Relaxed structures: Fm-3m Ni(100) on Fm-3m ZrN(100)

9 cells of Ni(100) on 5 of ZrN(100), with [01-1] along [01-3]; the film is strained by −1.6% and −1.6% in the plane and +1.8% along its normal. The learned potential PET-MAD placed the film on the substrate, for up to three pairs of terminations. DFT then relaxed up to 6 Å on each side of the interface, with the rest of the substrate held and the rest of the film rigid, and the same atoms of each slab alone.

The strained slab of Fm-3m Ni(100) alone (Ni63), relaxed in r2SCAN+rVV10:
63
Lattice="3.2387 6.4773 0 -6.4773 3.2387 0 0 0 24" pbc="T T F"
Ni -1.095 1.054 6.76
Ni -3.254 2.134 6.76
Ni -5.413 3.214 6.76
Ni -0.015 3.213 6.76
Ni -2.175 4.293 6.76
Ni -4.334 5.373 6.76
Ni 1.064 5.373 6.76
Ni -1.095 6.452 6.76
Ni -3.254 7.532 6.76
Ni 0.524 1.594 8.471
Ni -1.635 2.674 8.471
Ni -3.794 3.753 8.471
Ni 1.604 3.753 8.471
Ni -0.555 4.833 8.471
Ni -2.714 5.912 8.471
Ni 2.683 5.912 8.471
Ni 0.524 6.992 8.471
Ni -1.635 8.072 8.471
Ni -1.095 1.054 10.243
Ni -3.254 2.134 10.243
Ni -5.413 3.214 10.243
Ni -0.015 3.213 10.243
Ni -2.175 4.293 10.243
Ni -4.334 5.373 10.243
Ni 1.064 5.373 10.243
Ni -1.095 6.452 10.243
Ni -3.254 7.532 10.243
Ni 0.524 1.594 12
Ni -1.635 2.674 12
Ni -3.794 3.753 12
Ni 1.604 3.753 12
Ni -0.555 4.833 12
Ni -2.714 5.912 12
Ni 2.683 5.912 12
Ni 0.524 6.992 12
Ni -1.635 8.072 12
Ni -1.095 1.054 13.765
Ni -3.254 2.134 13.765
Ni -5.413 3.214 13.765
Ni -0.015 3.213 13.765
Ni -2.175 4.293 13.765
Ni -4.334 5.373 13.765
Ni 1.064 5.373 13.765
Ni -1.095 6.452 13.765
Ni -3.254 7.532 13.765
Ni 0.524 1.594 15.53
Ni -1.635 2.674 15.53
Ni -3.794 3.753 15.53
Ni 1.604 3.753 15.53
Ni -0.555 4.833 15.53
Ni -2.714 5.912 15.53
Ni 2.683 5.912 15.53
Ni 0.524 6.992 15.53
Ni -1.635 8.072 15.53
Ni -1.095 1.054 17.294
Ni -3.254 2.134 17.294
Ni -5.413 3.214 17.294
Ni -0.015 3.213 17.294
Ni -2.175 4.293 17.294
Ni -4.334 5.373 17.294
Ni 1.064 5.373 17.294
Ni -1.095 6.452 17.294
Ni -3.254 7.532 17.294
